Relaxed structures from a DFT study of CH3CH2CH2C adsorbed on Sc/Si-terminated ScSi(010) (axes c < a < b)

They can include metastable forms and reference structures, such as a clean host or a free molecule. Learned potentials proposed many of the starting structures, and made any amorphous part.

A slab (C4H7Sc32Si32), relaxed in rev-vdW-DF2 with the first 32 atoms held:
75
Lattice="10.8048 0 0 -0.896 10.7675 0 0 0 25" pbc="T T F"
Sc 0.619 0.673 6
Sc 6.022 0.673 6
Sc 3.096 3.365 6
Sc 8.499 3.365 6
Sc 0.171 6.057 6
Sc 5.574 6.057 6
Sc 2.648 8.749 6
Sc 8.051 8.749 6
Si 3.321 0.673 6.562
Si 8.723 0.673 6.562
Si 0.395 3.365 6.562
Si 5.798 3.365 6.562
Si 2.873 6.057 6.562
Si 8.275 6.057 6.562
Si -0.053 8.749 6.562
Si 5.35 8.749 6.562
Si 4.559 2.019 8.182
Si 9.961 2.019 8.182
Si 1.634 4.711 8.182
Si 7.036 4.711 8.182
Si 4.111 7.403 8.182
Si 9.514 7.403 8.182
Si 1.186 10.095 8.182
Si 6.588 10.095 8.182
Sc 1.858 2.019 8.744
Sc 7.26 2.019 8.744
Sc 4.335 4.711 8.744
Sc 9.738 4.711 8.744
Sc 1.41 7.403 8.744
Sc 6.812 7.403 8.744
Sc 3.887 10.095 8.744
Sc 9.289 10.095 8.744
Sc 4.559 2.026 10.944
Sc 9.967 1.984 10.943
Sc 1.635 4.711 10.92
Sc 7.004 4.702 10.937
Sc 4.136 7.4 10.945
Sc 9.493 7.411 10.926
Sc 1.195 10.13 10.933
Sc 6.605 10.083 10.95
Si 9.709 4.661 11.447
Si 1.851 2.024 11.516
Si 7.267 2.009 11.492
Si 4.325 4.722 11.52
Si 1.443 7.441 11.459
Si 6.816 7.391 11.525
Si 3.899 10.092 11.489
Si 9.306 10.087 11.525
Si 0.124 6.088 12.881
Si 3.109 3.358 13.142
Si 2.67 8.75 13.143
Si 0.626 0.69 13.193
Si 6.032 0.667 13.167
Si 8.502 3.355 13.155
Si 5.548 6.054 13.198
Si 8.061 8.742 13.196
Sc 3.332 0.672 13.575
Sc 8.732 0.676 13.592
Sc 5.805 3.358 13.581
Sc 0.434 3.529 13.633
Sc 8.297 6.035 13.588
Sc -0.021 8.715 13.599
Sc 5.354 8.744 13.593
Sc 2.681 6.007 13.687
C 0.606 5.671 14.626
H 0.984 8.465 15.635
H 9.464 6 15.703
C -0.239 5.804 15.883
H 9.954 8.501 15.868
C 0.138 8.302 16.339
H -0.254 4.841 16.437
C 0.197 6.881 16.894
H 0.261 9.063 17.123
H 1.23 6.658 17.213
H -0.441 6.811 17.793

A slab (C4H7Sc32Si32), relaxed in rev-vdW-DF2 with the first 32 atoms held:
75
Lattice="10.8048 0 0 -0.896 10.7675 0 0 0 25" pbc="T T F"
Sc 0.619 0.673 6
Sc 6.022 0.673 6
Sc 3.096 3.365 6
Sc 8.499 3.365 6
Sc 0.171 6.057 6
Sc 5.574 6.057 6
Sc 2.648 8.749 6
Sc 8.051 8.749 6
Si 3.321 0.673 6.562
Si 8.723 0.673 6.562
Si 0.395 3.365 6.562
Si 5.798 3.365 6.562
Si 2.873 6.057 6.562
Si 8.275 6.057 6.562
Si -0.053 8.749 6.562
Si 5.35 8.749 6.562
Si 4.559 2.019 8.182
Si 9.961 2.019 8.182
Si 1.634 4.711 8.182
Si 7.036 4.711 8.182
Si 4.111 7.403 8.182
Si 9.514 7.403 8.182
Si 1.186 10.095 8.182
Si 6.588 10.095 8.182
Sc 1.858 2.019 8.744
Sc 7.26 2.019 8.744
Sc 4.335 4.711 8.744
Sc 9.738 4.711 8.744
Sc 1.41 7.403 8.744
Sc 6.812 7.403 8.744
Sc 3.887 10.095 8.744
Sc 9.289 10.095 8.744
Sc 4.568 2.015 10.925
Sc 9.954 2.029 10.924
Sc 7.043 4.704 10.925
Sc 6.58 10.103 10.925
Sc 1.621 4.735 10.981
Sc 4.09 7.416 10.979
Sc 9.534 7.393 10.972
Sc 1.198 10.078 10.971
Si 1.859 2.021 11.482
Si 7.26 2.019 11.481
Si 4.344 4.704 11.505
Si 9.731 4.709 11.48
Si 1.41 7.407 11.456
Si 6.814 7.404 11.482
Si 3.89 10.1 11.486
Si 9.281 10.104 11.505
Si 0.61 0.723 13.142
Si 6.02 0.673 13.134
Si 3.11 3.313 13.148
Si 8.502 3.37 13.135
Si 5.63 6.052 13.149
Si 8.004 8.757 13.142
Si 0.259 6.147 13.342
Si 2.576 8.662 13.325
Sc 3.325 0.62 13.569
Sc 8.708 0.69 13.571
Sc 0.391 3.417 13.568
Sc 5.813 3.353 13.573
Sc 2.961 5.985 13.644
Sc 8.335 6.061 13.568
Sc -0.122 8.813 13.646
Sc 5.303 8.751 13.572
C 1.43 7.408 14.386
C 1.055 7.807 15.797
H 0.122 8.475 15.85
H 2.168 5.144 15.988
H 1.845 8.455 16.228
H -0.084 6.066 16.402
C 0.781 6.647 16.767
C 1.989 5.727 16.915
H 2.905 6.295 17.143
H 1.842 4.985 17.713
H 0.503 7.057 17.753

A slab (C4H7Sc32Si32), relaxed in rev-vdW-DF2 with the first 32 atoms held:
75
Lattice="10.8048 0 0 -0.896 10.7675 0 0 0 25" pbc="T T F"
Sc 0.619 0.673 6
Sc 6.022 0.673 6
Sc 3.096 3.365 6
Sc 8.499 3.365 6
Sc 0.171 6.057 6
Sc 5.574 6.057 6
Sc 2.648 8.749 6
Sc 8.051 8.749 6
Si 3.321 0.673 6.562
Si 8.723 0.673 6.562
Si 0.395 3.365 6.562
Si 5.798 3.365 6.562
Si 2.873 6.057 6.562
Si 8.275 6.057 6.562
Si -0.053 8.749 6.562
Si 5.35 8.749 6.562
Si 4.559 2.019 8.182
Si 9.961 2.019 8.182
Si 1.634 4.711 8.182
Si 7.036 4.711 8.182
Si 4.111 7.403 8.182
Si 9.514 7.403 8.182
Si 1.186 10.095 8.182
Si 6.588 10.095 8.182
Sc 1.858 2.019 8.744
Sc 7.26 2.019 8.744
Sc 4.335 4.711 8.744
Sc 9.738 4.711 8.744
Sc 1.41 7.403 8.744
Sc 6.812 7.403 8.744
Sc 3.887 10.095 8.744
Sc 9.289 10.095 8.744
Sc 4.558 2.022 10.935
Sc 9.964 2 10.945
Sc 1.633 4.704 10.915
Sc 7.018 4.707 10.929
Sc 4.127 7.403 10.941
Sc 9.502 7.419 10.943
Sc 1.188 10.112 10.936
Sc 6.601 10.092 10.944
Si 1.85 2.018 11.507
Si 7.267 2.016 11.491
Si 4.334 4.718 11.495
Si 9.73 4.679 11.477
Si 1.434 7.412 11.501
Si 6.814 7.404 11.507
Si 3.896 10.094 11.488
Si 9.3 10.099 11.515
Si 0.106 6.083 13.009
Si 3.114 3.357 13.109
Si 8.501 3.357 13.149
Si 2.669 8.766 13.145
Si 0.62 0.7 13.19
Si 6.029 0.672 13.161
Si 5.55 6.06 13.173
Si 8.054 8.761 13.183
Sc 3.33 0.677 13.574
Sc 8.729 0.682 13.595
Sc 5.799 3.36 13.563
Sc 2.747 6.019 13.646
Sc 8.242 6.048 13.57
Sc 5.354 8.75 13.585
Sc -0.027 8.757 13.588
Sc 0.448 3.529 13.666
C 0.849 5.59 14.662
H 8.938 6.898 15.543
H -0.182 3.934 15.74
H 8.357 5.156 15.786
C 0.34 4.951 15.917
C 8.819 6.051 16.258
H 1.212 4.674 16.54
C 10.17 5.687 16.862
H 8.11 6.413 17.015
H -0.135 6.602 17.221
H 10.002 5.044 17.744

A slab (C4H7Sc32Si32), relaxed in rev-vdW-DF2 with the first 32 atoms held:
75
Lattice="10.8048 0 0 -0.896 10.7675 0 0 0 25" pbc="T T F"
Sc 0.619 0.673 6
Sc 6.022 0.673 6
Sc 3.096 3.365 6
Sc 8.499 3.365 6
Sc 0.171 6.057 6
Sc 5.574 6.057 6
Sc 2.648 8.749 6
Sc 8.051 8.749 6
Si 3.321 0.673 6.562
Si 8.723 0.673 6.562
Si 0.395 3.365 6.562
Si 5.798 3.365 6.562
Si 2.873 6.057 6.562
Si 8.275 6.057 6.562
Si -0.053 8.749 6.562
Si 5.35 8.749 6.562
Si 4.559 2.019 8.182
Si 9.961 2.019 8.182
Si 1.634 4.711 8.182
Si 7.036 4.711 8.182
Si 4.111 7.403 8.182
Si 9.514 7.403 8.182
Si 1.186 10.095 8.182
Si 6.588 10.095 8.182
Sc 1.858 2.019 8.744
Sc 7.26 2.019 8.744
Sc 4.335 4.711 8.744
Sc 9.738 4.711 8.744
Sc 1.41 7.403 8.744
Sc 6.812 7.403 8.744
Sc 3.887 10.095 8.744
Sc 9.289 10.095 8.744
Sc 4.567 2.009 10.924
Sc 9.953 2.023 10.925
Sc 7.044 4.702 10.925
Sc 6.581 10.101 10.925
Sc 1.622 4.728 10.971
Sc 4.09 7.413 10.972
Sc 9.535 7.39 10.979
Sc 1.199 10.07 10.981
Si 1.857 2.017 11.482
Si 7.26 2.019 11.481
Si 4.344 4.701 11.505
Si 9.735 4.705 11.486
Si 1.409 7.398 11.456
Si 6.811 7.401 11.482
Si 3.893 10.097 11.48
Si 9.28 10.102 11.505
Si 0.606 0.725 13.148
Si 6.019 0.668 13.135
Si 3.105 3.315 13.143
Si 8.501 3.365 13.134
Si 5.621 6.049 13.142
Si 7.994 8.753 13.149
Si 0.244 6.143 13.325
Si 2.561 8.659 13.342
Sc 3.325 0.621 13.568
Sc 8.707 0.685 13.573
Sc 5.812 3.348 13.571
Sc 0.39 3.418 13.569
Sc 2.941 5.993 13.646
Sc 8.322 6.055 13.572
Sc 5.29 8.745 13.568
Sc -0.141 8.821 13.645
C 1.39 7.398 14.386
C 1.764 7.001 15.799
H 2.7 6.338 15.854
H 0.641 9.664 15.985
H 0.976 6.35 16.228
H 2.893 8.749 16.404
C 2.029 8.163 16.768
C 0.816 9.078 16.91
H -0.099 8.504 17.131
H 0.954 9.817 17.713
H 2.307 7.756 17.755

A slab (C4H7Sc32Si32), relaxed in rev-vdW-DF2 with the first 32 atoms held:
75
Lattice="10.8048 0 0 -0.896 10.7675 0 0 0 25" pbc="T T F"
Sc 0.619 0.673 6
Sc 6.022 0.673 6
Sc 3.096 3.365 6
Sc 8.499 3.365 6
Sc 0.171 6.057 6
Sc 5.574 6.057 6
Sc 2.648 8.749 6
Sc 8.051 8.749 6
Si 3.321 0.673 6.562
Si 8.723 0.673 6.562
Si 0.395 3.365 6.562
Si 5.798 3.365 6.562
Si 2.873 6.057 6.562
Si 8.275 6.057 6.562
Si -0.053 8.749 6.562
Si 5.35 8.749 6.562
Si 4.559 2.019 8.182
Si 9.961 2.019 8.182
Si 1.634 4.711 8.182
Si 7.036 4.711 8.182
Si 4.111 7.403 8.182
Si 9.514 7.403 8.182
Si 1.186 10.095 8.182
Si 6.588 10.095 8.182
Sc 1.858 2.019 8.744
Sc 7.26 2.019 8.744
Sc 4.335 4.711 8.744
Sc 9.738 4.711 8.744
Sc 1.41 7.403 8.744
Sc 6.812 7.403 8.744
Sc 3.887 10.095 8.744
Sc 9.289 10.095 8.744
Sc 4.554 2.047 10.946
Sc 9.967 2.017 10.944
Sc 1.629 4.679 10.937
Sc 4.124 7.388 10.927
Sc 9.484 7.403 10.939
Sc 1.19 10.097 10.922
Sc 6.623 10.103 10.931
Sc 7.024 4.723 10.95
Si 1.37 7.371 11.449
Si 1.87 2.013 11.524
Si 7.256 2.029 11.494
Si 4.322 4.716 11.529
Si 9.728 4.713 11.492
Si 6.808 7.413 11.516
Si 3.922 10.138 11.46
Si 9.301 10.089 11.512
Si 2.69 8.71 12.888
Si 0.611 0.684 13.141
Si 6.022 0.689 13.153
Si 3.095 3.344 13.202
Si 8.492 3.373 13.167
Si 0.161 6.056 13.151
Si 5.566 6.067 13.2
Si 8.074 8.753 13.183
Sc 8.72 0.68 13.576
Sc 0.387 3.37 13.583
Sc 5.793 3.367 13.595
Sc 2.847 6.089 13.598
Sc 8.274 6.066 13.591
Sc 0.107 8.796 13.638
Sc 5.344 8.774 13.561
Sc 3.283 0.479 13.691
C 2.176 9.126 14.623
H 2.811 7.328 15.798
C 2.617 8.434 15.906
H 4.748 8.934 15.943
H 4.462 0.366 16.137
H 1.792 8.466 16.648
C 3.855 9.021 16.606
C 3.685 10.478 17.018
H 4.104 8.41 17.492
H 5.459 0.081 17.568
H 2.797 10.601 17.658
